Relaxed surfaces of CdSiP2 (I-42d)

Miller indices refer to the conventional cell with roughly a = 5.7 Å, c = 10.5 Å. A slab's termination, or an adsorbate's site, needn't be the most stable one. Unless it was free, the lattice is the bulk crystal's, which may come from another functional.

A (110) slab (6 Cd, 12 P and 6 Si atoms), relaxed in r2SCAN:
24
Lattice="6.6086 0 0 -1.7016 6.3857 0 0 0 24.8185" pbc="T T F"
P 2.745 5.737 6.869
P -0.063 2.247 7.451
Cd 2.271 3.391 7.71
Si 6.215 0.059 7.833
P -0.657 5.418 9.17
Cd 1.749 6.358 9.228
Si -0.784 3.155 9.37
P 3.683 2.491 9.639
P 0.378 2.513 11.218
Cd -1.609 6.359 11.411
Si 2.533 3.156 11.458
P 2.598 5.413 11.517
P 3.448 2.221 13.301
Cd -0.758 3.166 13.407
Si 1.682 6.349 13.36
P -0.473 5.706 13.601
P 2.833 5.684 15.179
Si -1.635 6.348 15.448
P 0.194 2.225 15.649
Cd 2.599 3.165 15.59
Si 5.365 3.252 16.986
Cd 3.122 0.198 17.108
P -0.914 5.44 17.368
P 3.596 2.544 17.949

A (102) slab (12 Cd, 24 P and 12 Si atoms), relaxed in r2SCAN:
48
Lattice="5.6946 0 0 0 15.4774 0 0 0 24.3761" pbc="T T F"
P 4.292 2.212 6.899
P 3.851 13.477 7.138
P 4.582 5.767 7.159
P 4.191 9.331 7.478
Cd 5.412 11.614 7.748
Cd 5.322 15.463 7.659
Si 5.353 3.794 7.835
Si 5.433 7.611 8.014
Cd 2.989 1.729 9.14
Cd 2.924 5.604 9.185
P 1.541 7.724 9.214
Si 2.986 13.367 9.155
Si 2.906 9.544 9.311
P 1.744 11.451 9.267
P 1.266 3.676 9.36
P 1.516 15.107 9.395
P 4.326 13.417 11.017
P 4.624 1.595 11.18
P 4.08 9.377 11.241
Cd 0.103 11.311 11.25
Si 0.104 15.125 11.182
Si 0.099 3.526 11.287
P 4.35 5.265 11.33
Cd 0.042 7.423 11.343
Cd 2.89 1.448 13.033
P 1.503 3.606 13.046
Si 2.946 5.345 13.089
Cd 2.95 13.038 13.126
P 1.233 14.971 13.135
P 1.777 7.276 13.196
Si 2.951 9.223 13.194
P 1.479 10.931 13.359
P 4.113 5.194 15.016
P 4.363 9.241 14.981
P 4.591 12.897 15.109
Si 0.059 14.804 15.065
P 4.388 1.147 15.162
Cd 0.077 3.267 15.191
Cd 0.141 7.142 15.236
Si 0.139 10.981 15.221
Si 2.586 1.259 16.362
Si 2.505 5.077 16.541
Cd 2.565 12.735 16.628
Cd 2.474 8.885 16.717
P 1.344 15.017 16.898
P 1.735 3.104 17.217
P 1.003 10.871 17.238
P 1.445 6.659 17.477

A (101) slab (12 Cd, 24 P and 12 Si atoms), relaxed in r2SCAN:
48
Lattice="5.6946 0 0 0 11.9275 0 0 0 29.3909" pbc="T T F"
P 4.917 10.803 7.588
Cd 5.469 8.342 8.204
Cd 2.023 2.797 8.272
P 4.293 6.094 8.439
P 1.021 0.033 8.573
Si 0.118 4.465 9.078
Si 3.092 10.617 9.11
P 1.945 8.679 9.519
P 4.396 2.718 9.62
Si 2.995 6.778 10.209
Si 5.527 0.885 10.372
P 1.429 5.243 10.776
P 4.164 11.169 10.976
Cd 0.143 9.204 11.444
Cd 2.86 3.291 11.611
P 1.13 1.453 12.148
P 4.075 7.398 12.128
Cd 5.693 5.576 12.849
Cd 2.735 11.562 13.007
P 4.284 3.602 13.699
P 1.396 9.521 13.673
Si 2.881 7.861 14.019
Si 0.001 1.889 14.055
P 4.589 0.054 14.731
P 1.742 6.019 14.66
Si 2.848 4.184 15.335
Si 0.034 10.14 15.372
P 1.436 2.472 15.692
P 4.243 8.48 15.718
Cd 5.582 6.439 16.384
Cd 2.846 0.498 16.542
P 3.977 4.621 17.242
P 1.227 10.603 17.263
Cd 0.013 2.782 17.78
Cd 2.99 8.797 17.947
P 1.317 6.832 18.414
P 4.276 0.831 18.615
Si 2.68 5.188 19.019
Si 0.148 11.223 19.182
P 1.548 3.355 19.77
P 4.793 9.322 19.872
Si 2.965 1.609 20.313
Si 0.245 7.384 20.281
P 3.868 6.041 20.818
P 1.446 11.907 20.952
Cd 4.871 3.276 21.119
Cd 2.621 9.659 21.187
P 2.07 7.198 21.803

A (103) slab (16 Cd, 32 P and 16 Si atoms), relaxed in r2SCAN with the first 26 atoms held:
64
Lattice="5.6946 0 0 0 20.0422 0 0 0 26.291" pbc="T T F"
P 1.424 4.728 11.05
P 4.271 14.749 11.05
Cd 2.847 6.85 11.284
Cd 0 16.871 11.284
P 1.161 8.749 11.657
P 4.008 18.77 11.657
Cd 0 0.626 12.029
Cd 2.847 10.647 12.029
P 4.271 2.749 12.264
P 1.424 12.77 12.264
Si 0 4.423 12.773
Si 2.847 14.444 12.773
P 4.534 6.322 13.146
P 1.687 16.343 13.146
Si 0 8.22 13.518
Si 2.847 18.242 13.518
P 4.271 9.895 14.027
P 1.424 19.916 14.027
Cd 2.847 1.996 14.262
Cd 0 12.017 14.262
P 1.161 3.895 14.634
P 4.008 13.916 14.634
Cd 2.847 5.793 15.007
Cd 0 15.815 15.007
P 1.424 7.916 15.241
P 4.271 17.937 15.241
P 2.274 5.297 7.508
P 1.413 9.192 7.948
P 4.118 19.559 7.984
Si 2.659 7.373 8.293
Si 5.075 17.564 8.403
P 3.698 3.861 8.544
P 0.953 13.489 8.451
Cd 5.349 1.617 8.568
Cd 2.488 11.488 8.641
Cd 0.103 5.233 8.938
Cd 2.553 15.273 9.226
P 1.443 17.62 9.197
P 4.52 7.421 9.368
Si 0.054 9.247 9.764
Si 2.804 19.351 9.773
P 1.656 1.237 10.142
P 4.551 11.128 10.104
Si 0.063 13.063 10.436
Si 2.857 3.134 10.536
Si 0.01 19.531 15.755
Si 2.91 9.602 15.855
P 4.503 1.386 16.149
P 1.704 11.537 16.187
Si 5.652 3.314 16.518
Si 2.902 13.418 16.527
P 1.673 15.244 16.923
P 4.29 5.045 17.094
Cd 5.4 7.392 17.065
Cd 2.951 17.432 17.353
Cd 2.502 1.006 17.723
Cd 5.336 11.177 17.65
P 0.851 18.804 17.747
P 3.8 9.176 17.84
Si 2.228 5.101 17.888
Si 5.506 15.292 17.998
P 1.271 3.106 18.307
P 4.26 13.473 18.343
P 5.121 17.368 18.783
